Relaxed structures: amorphous SiO2/HfO2 with an oxide layer of 50% Ac and 50% Y

Each slab has the added oxide between SiO2 below and HfO2 above. Learned potentials melted, quenched and relaxed it. DFT then relaxed only its middle, for up to 12 steps.

A slab (Ac4Hf24O108Si24Y4), relaxed in r2SCAN:
164
Lattice="10.5 0 0 0 10.5 0 0 0 30" pbc="T T F"
O 0.847 8.879 5.386
O 0.932 1.259 5.602
O 0.265 6.257 5.713
O 2.784 7.264 5.729
Si 1.23 7.497 6.157
Si 0.783 10.255 6.237
O 1.045 3.868 6.307
O 5.348 8.243 6.339
O 8.918 4.305 6.375
O 4.71 5.647 6.466
Si 10.377 4.962 6.62
Si 4.135 7.156 6.586
Si 1.398 2.364 6.731
O 9.794 10.191 6.834
O 8.168 1.87 6.957
O 2.973 2.084 7.033
O 4.761 0.127 7.123
O 6.418 3.913 7.154
Si 7.937 3.423 7.33
O 7.31 9.97 7.339
O 2.071 10.156 7.256
Si 5.804 9.42 7.407
Si 8.584 0.428 7.581
Si 3.33 0.616 7.662
Si 5.347 4.935 7.782
O 1.03 7.616 7.786
O 0.608 2.029 8.112
O 3.703 7.353 8.144
O 10.328 5.417 8.182
O 4.253 4.157 8.691
O 5.888 6.121 8.804
O 8.192 3.64 8.904
O 5.713 8.797 8.911
Si 0.256 6.779 8.951
O 9.165 0.664 9.103
Si 4.938 7.411 9.201
O 3.46 0.611 9.27
O 9.47 7.546 9.473
Si 0.87 2.425 9.65
O 2.333 2.959 9.875
Si 3.759 3.712 10.156
O 1.052 6.342 10.318
O 0.903 0.873 10.364
O 10.276 3.291 10.369
Si 8.75 3.921 10.41
Si 9.785 0 10.452
Si 2.573 0.25 10.571
O 2.566 9.159 10.737
O 4.524 7.474 10.771
O 4.858 2.913 10.944
O 8.732 5.395 10.988
O 3.25 4.971 11.06
O 10.432 9.232 11.101
O 8.491 0.389 11.341
Si 1.947 5.744 11.545
O 8.057 2.998 11.584
Y 9.489 7.293 11.575
Si 3.435 8.211 11.763
O 3.062 0.942 11.904
O 2.415 7.067 12.338
O 0.925 4.945 12.503
Y 5.153 1.865 12.751
Si 8.052 0.092 12.86
O 3.934 9.018 13.037
O 6.476 0.097 13.121
Si 8.226 2.88 13.191
O 8.742 9.142 13.162
O 1.068 2.431 13.508
O 8.765 1.351 13.665
Si 0.567 3.915 13.743
Y 1.987 0.539 13.784
O 9.377 3.893 13.811
O 6.787 2.965 13.867
O 3.81 1.558 14.402
O 9.019 7.083 14.54
Si 9.095 8.671 14.736
O 0.171 9.156 15.039
O 1.04 4.665 15.101
Ac 5.247 8.955 15.132
O 8.001 9.475 15.604
O 2.768 10.074 15.72
O 2.9 7.151 15.789
Ac 8.866 5.226 16.167
Hf 1.607 8.531 16.341
Hf 3.522 1.54 16.38
Ac 7.796 1.531 16.412
O 3.646 3.651 16.363
Hf 2.43 5.281 16.497
O 1.546 1.796 16.643
O 5.725 7.183 16.644
O 5.262 0.374 16.726
O 7.08 3.772 16.732
O 9.835 3.077 16.912
O 0.588 6.799 17.061
Si 0.746 2.839 17.619
O 1.456 4.27 18.042
O 3.588 5.833 18.214
Ac 5.34 3.849 18.3
O 1.156 9.143 18.257
Hf 5.114 7.266 18.444
O 3.726 1.562 18.525
O 3.824 8.946 18.536
O 8.956 1.26 18.564
O 6.475 1.678 18.574
O 9.124 5.635 18.604
O 9.155 8.947 18.749
Hf 10.235 7.267 18.837
Hf 5.275 0.092 18.945
O 6.374 8.821 18.938
O 0.928 2.016 19.082
Hf 10.444 0.104 19.15
O 6.371 5.996 19.346
Y 2.523 5.391 20.108
O 1.243 7.199 20.11
Hf 2.645 1.681 20.232
Hf 7.822 1.9 20.183
Hf 2.611 8.787 20.161
O 6.738 3.585 20.285
Hf 8.007 5.176 20.253
Hf 7.825 9.011 20.295
O 6.662 0.189 20.545
O 1.426 10.471 20.521
O 3.95 0.071 20.646
O 3.534 3.483 20.581
O 3.862 7.174 20.645
O 9.207 3.536 20.722
O 8.897 7.148 20.688
O 9.208 0.04 20.765
O 2.702 1.831 22.358
O 7.949 1.829 22.355
O 2.697 5.323 22.36
O 7.947 5.323 22.362
O 2.7 8.822 22.362
O 7.949 8.82 22.36
O 5.226 1.824 22.55
O 10.475 1.825 22.555
O 5.224 5.323 22.558
O 10.472 5.324 22.564
O 5.225 8.823 22.555
O 10.475 8.822 22.558
Hf 4.113 0.074 22.844
Hf 9.363 0.074 22.842
Hf 4.109 3.573 22.843
Hf 9.36 3.574 22.847
Hf 4.11 7.071 22.845
Hf 9.36 7.073 22.851
Hf 1.447 1.825 23.942
Hf 6.697 1.825 23.939
Hf 1.446 5.322 23.947
Hf 6.695 5.322 23.945
Hf 1.446 8.822 23.946
Hf 6.695 8.822 23.943
O 2.74 0.076 24.314
O 7.989 0.076 24.309
O 2.738 3.573 24.317
O 7.989 3.573 24.319
O 2.737 7.073 24.315
O 7.987 7.074 24.32
O 0.3 0.075 24.369
O 5.55 0.076 24.368
O 0.297 3.572 24.374
O 5.547 3.572 24.368
O 0.297 7.076 24.378
O 5.547 7.074 24.371
